Relaxed structures from a DFT study of SiHCH3 adsorbed on Ni-terminated δ-Ni2Si(100) (axes b < a < c)

They can include metastable forms and reference structures, such as a clean host or a free molecule. Learned potentials proposed many of the starting structures, and made any amorphous part.

A slab (CH4Ni48Si25), relaxed in rev-vdW-DF2 with the first 32 atoms held:
78
Lattice="10.2355 0 0 -0.551 10.2207 0 0 0 25" pbc="T T F"
Ni 0.311 1.679 6
Ni 7.85 4.234 6
Ni 5.154 6.789 6
Ni 2.457 9.344 6
Ni 4.737 0.949 6.646
Ni 2.041 3.504 6.646
Ni 9.58 6.059 6.646
Ni 6.883 8.614 6.646
Si 9.008 0.055 6.872
Si 6.311 2.61 6.872
Si 3.615 5.165 6.872
Si 0.918 7.72 6.872
Si 2.542 1.332 7.232
Si -0.155 3.887 7.232
Si 7.384 6.443 7.232
Si 4.687 8.998 7.232
Ni 8.507 2.226 7.459
Ni 5.81 4.782 7.459
Ni 3.114 7.337 7.459
Ni 0.417 9.892 7.459
Ni 6.777 0.401 8.104
Ni 4.081 2.956 8.104
Ni 1.384 5.511 8.104
Ni 8.923 8.067 8.104
Ni 0.762 2.154 8.508
Ni 8.3 4.709 8.508
Ni 5.604 7.264 8.508
Ni 2.907 9.819 8.508
Ni 9.268 0.329 9.154
Ni 6.571 2.884 9.154
Ni 3.874 5.439 9.154
Ni 1.178 7.994 9.154
Si 4.995 1.22 9.318
Si 2.296 3.779 9.346
Si 9.841 6.332 9.345
Si 7.145 8.886 9.342
Si 8.733 2.465 9.784
Si 6.037 5.025 9.788
Si 3.339 7.57 9.79
Si 0.642 10.13 9.785
Ni 2.779 1.577 9.928
Ni 0.078 4.133 9.932
Ni 7.621 6.691 9.927
Ni 4.922 9.242 9.919
Ni 4.482 3.415 10.531
Ni 1.799 5.954 10.54
Ni 9.344 8.509 10.541
Ni 7.198 0.835 10.572
Ni 0.339 1.719 11.041
Ni 7.88 4.274 11.045
Ni 5.199 6.825 11.043
Ni 2.478 9.359 11.049
Ni 4.698 0.894 11.548
Ni 2.036 3.489 11.58
Ni 9.559 6.036 11.574
Ni 6.863 8.603 11.575
Si 6.272 2.588 12.056
Si 2.475 1.33 12.233
Ni 8.491 2.199 12.238
Ni 3.094 7.29 12.23
Si 4.682 8.951 12.238
Ni 0.387 9.858 12.228
Si -0.169 3.871 12.257
Ni 5.768 4.768 12.252
Si 3.537 5.072 12.323
Si 7.365 6.426 12.256
Si 0.857 7.647 12.283
Si 8.397 10.196 12.259
Ni 4.083 2.844 12.92
Ni 1.338 5.475 12.909
Ni 8.889 8.019 12.9
Ni 6.736 0.373 12.972
Si 4.862 1.065 14.02
H 6.475 0.86 14.48
H 2.458 9.953 14.994
C 3.967 0.114 15.38
H 4.021 9.495 15.745
H 3.744 0.792 16.217

A slab (CH4Ni48Si25), relaxed in rev-vdW-DF2 with the first 32 atoms held:
78
Lattice="10.2355 0 0 -0.551 10.2207 0 0 0 25" pbc="T T F"
Ni 0.311 1.679 6
Ni 7.85 4.234 6
Ni 5.154 6.789 6
Ni 2.457 9.344 6
Ni 4.737 0.949 6.646
Ni 2.041 3.504 6.646
Ni 9.58 6.059 6.646
Ni 6.883 8.614 6.646
Si 9.008 0.055 6.872
Si 6.311 2.61 6.872
Si 3.615 5.165 6.872
Si 0.918 7.72 6.872
Si 2.542 1.332 7.232
Si -0.155 3.887 7.232
Si 7.384 6.443 7.232
Si 4.687 8.998 7.232
Ni 8.507 2.226 7.459
Ni 5.81 4.782 7.459
Ni 3.114 7.337 7.459
Ni 0.417 9.892 7.459
Ni 6.777 0.401 8.104
Ni 4.081 2.956 8.104
Ni 1.384 5.511 8.104
Ni 8.923 8.067 8.104
Ni 0.762 2.154 8.508
Ni 8.3 4.709 8.508
Ni 5.604 7.264 8.508
Ni 2.907 9.819 8.508
Ni 9.268 0.329 9.154
Ni 6.571 2.884 9.154
Ni 3.874 5.439 9.154
Ni 1.178 7.994 9.154
Si 5.007 1.214 9.344
Si 2.282 3.767 9.263
Si 9.831 6.336 9.362
Si 7.145 8.887 9.354
Si 8.731 2.468 9.797
Si 6.049 5.019 9.781
Si 3.345 7.594 9.776
Si 0.643 10.126 9.795
Ni 2.781 1.573 9.899
Ni 0.067 4.134 9.937
Ni 7.623 6.69 9.945
Ni 4.928 9.25 9.941
Ni 7.204 0.842 10.544
Ni 1.771 5.995 10.515
Ni 9.342 8.512 10.542
Ni 4.535 3.358 10.568
Ni 5.199 6.836 11.029
Ni 2.505 9.374 11.05
Ni 0.342 1.704 11.067
Ni 7.855 4.28 11.066
Ni 2.024 3.472 11.466
Ni 4.714 0.947 11.587
Ni 9.588 6.011 11.608
Ni 6.87 8.596 11.586
Si 3.6 5.163 11.8
Si 2.524 1.303 12.21
Ni 8.472 2.204 12.233
Ni 0.403 9.839 12.233
Si 6.227 2.549 12.306
Si -0.153 3.854 12.278
Ni 5.767 4.772 12.302
Si 7.373 6.423 12.272
Ni 3.097 7.318 12.274
Si 0.855 7.613 12.308
Si 4.677 8.99 12.273
Si 8.402 10.207 12.289
Ni 6.749 0.368 12.903
Ni 1.46 5.393 12.92
Ni 8.89 8.023 12.906
Ni 3.986 2.971 12.97
Si 3.181 4.713 14.178
H 3.597 3.078 14.495
H 3.768 6.568 15.715
C 3.84 5.474 15.77
H 4.884 5.176 15.938
H 3.231 5.125 16.618

A slab (CH4Ni48Si25), relaxed in rev-vdW-DF2 with the first 32 atoms held:
78
Lattice="10.2355 0 0 -0.551 10.2207 0 0 0 25" pbc="T T F"
Ni 0.311 1.679 6
Ni 7.85 4.234 6
Ni 5.154 6.789 6
Ni 2.457 9.344 6
Ni 4.737 0.949 6.646
Ni 2.041 3.504 6.646
Ni 9.58 6.059 6.646
Ni 6.883 8.614 6.646
Si 9.008 0.055 6.872
Si 6.311 2.61 6.872
Si 3.615 5.165 6.872
Si 0.918 7.72 6.872
Si 2.542 1.332 7.232
Si -0.155 3.887 7.232
Si 7.384 6.443 7.232
Si 4.687 8.998 7.232
Ni 8.507 2.226 7.459
Ni 5.81 4.782 7.459
Ni 3.114 7.337 7.459
Ni 0.417 9.892 7.459
Ni 6.777 0.401 8.104
Ni 4.081 2.956 8.104
Ni 1.384 5.511 8.104
Ni 8.923 8.067 8.104
Ni 0.762 2.154 8.508
Ni 8.3 4.709 8.508
Ni 5.604 7.264 8.508
Ni 2.907 9.819 8.508
Ni 9.268 0.329 9.154
Ni 6.571 2.884 9.154
Ni 3.874 5.439 9.154
Ni 1.178 7.994 9.154
Si 2.291 3.759 9.263
Si 9.83 6.343 9.344
Si 5.001 1.214 9.362
Si 7.141 8.89 9.354
Si 8.729 2.465 9.795
Si 6.055 5.027 9.776
Si 3.338 7.588 9.781
Si 0.646 10.128 9.797
Ni 2.776 1.567 9.938
Ni 0.072 4.139 9.899
Ni 7.623 6.697 9.942
Ni 4.922 9.249 9.945
Ni 7.199 0.844 10.542
Ni 4.543 3.368 10.515
Ni 9.341 8.517 10.544
Ni 1.761 5.987 10.568
Ni 7.877 4.283 11.05
Ni 5.198 6.837 11.029
Ni 0.335 1.711 11.067
Ni 2.503 9.351 11.066
Ni 2.01 3.486 11.467
Ni 4.689 0.954 11.608
Ni 9.579 6.036 11.587
Ni 6.866 8.601 11.586
Si 3.614 5.151 11.797
Ni 8.455 2.21 12.233
Si -0.182 3.869 12.211
Ni 0.396 9.856 12.233
Si 2.509 1.332 12.278
Si 6.207 2.541 12.308
Ni 5.792 4.765 12.275
Si 7.377 6.431 12.273
Ni 3.107 7.292 12.302
Si 0.862 7.633 12.306
Si 4.668 8.986 12.272
Si 8.392 10.217 12.289
Ni 6.736 0.366 12.906
Ni 3.959 3.027 12.92
Ni 8.892 8.037 12.903
Ni 1.405 5.418 12.97
Si 3.191 4.712 14.176
H 1.537 5.037 14.496
H 5.018 5.411 15.7
C 3.921 5.417 15.762
H 3.562 6.441 15.933
H 3.617 4.788 16.614

A slab (CH4Ni48Si25), relaxed in rev-vdW-DF2 with the first 32 atoms held:
78
Lattice="10.2355 0 0 -0.551 10.2207 0 0 0 25" pbc="T T F"
Ni 0.311 1.679 6
Ni 7.85 4.234 6
Ni 5.154 6.789 6
Ni 2.457 9.344 6
Ni 4.737 0.949 6.646
Ni 2.041 3.504 6.646
Ni 9.58 6.059 6.646
Ni 6.883 8.614 6.646
Si 9.008 0.055 6.872
Si 6.311 2.61 6.872
Si 3.615 5.165 6.872
Si 0.918 7.72 6.872
Si 2.542 1.332 7.232
Si -0.155 3.887 7.232
Si 7.384 6.443 7.232
Si 4.687 8.998 7.232
Ni 8.507 2.226 7.459
Ni 5.81 4.782 7.459
Ni 3.114 7.337 7.459
Ni 0.417 9.892 7.459
Ni 6.777 0.401 8.104
Ni 4.081 2.956 8.104
Ni 1.384 5.511 8.104
Ni 8.923 8.067 8.104
Ni 0.762 2.154 8.508
Ni 8.3 4.709 8.508
Ni 5.604 7.264 8.508
Ni 2.907 9.819 8.508
Ni 9.268 0.329 9.154
Ni 6.571 2.884 9.154
Ni 3.874 5.439 9.154
Ni 1.178 7.994 9.154
Si 4.996 1.219 9.319
Si 2.295 3.78 9.341
Si 9.841 6.332 9.343
Si 7.145 8.885 9.341
Si 8.732 2.465 9.78
Si 6.035 5.024 9.788
Si 3.338 7.571 9.792
Si 0.647 10.13 9.784
Ni 2.784 1.579 9.924
Ni 0.076 4.134 9.928
Ni 7.621 6.69 9.926
Ni 4.921 9.241 9.918
Ni 4.481 3.413 10.537
Ni 1.799 5.956 10.54
Ni 9.349 8.509 10.537
Ni 7.197 0.826 10.577
Ni 0.345 1.718 11.035
Ni 7.879 4.278 11.043
Ni 5.197 6.825 11.041
Ni 2.491 9.373 11.055
Ni 4.729 0.911 11.553
Ni 2.029 3.493 11.57
Ni 9.562 6.037 11.572
Ni 6.859 8.591 11.573
Si 6.276 2.59 12.064
Si 2.48 1.33 12.223
Ni 8.497 2.199 12.214
Ni 5.765 4.767 12.248
Ni 3.097 7.294 12.231
Si 4.683 8.965 12.246
Ni 0.393 9.858 12.229
Si 8.402 10.192 12.21
Si -0.169 3.874 12.256
Si 3.536 5.069 12.318
Si 7.368 6.422 12.257
Si 0.86 7.648 12.279
Ni 4.062 2.833 12.927
Ni 1.339 5.475 12.908
Ni 8.89 8.019 12.892
Ni 6.753 0.368 12.989
Si 4.771 1.019 14.055
H 7.378 0.608 14.67
H 3.339 10.203 14.692
C 6.389 0.986 15.111
H 6.641 1.996 15.459
H 6.209 0.309 15.957
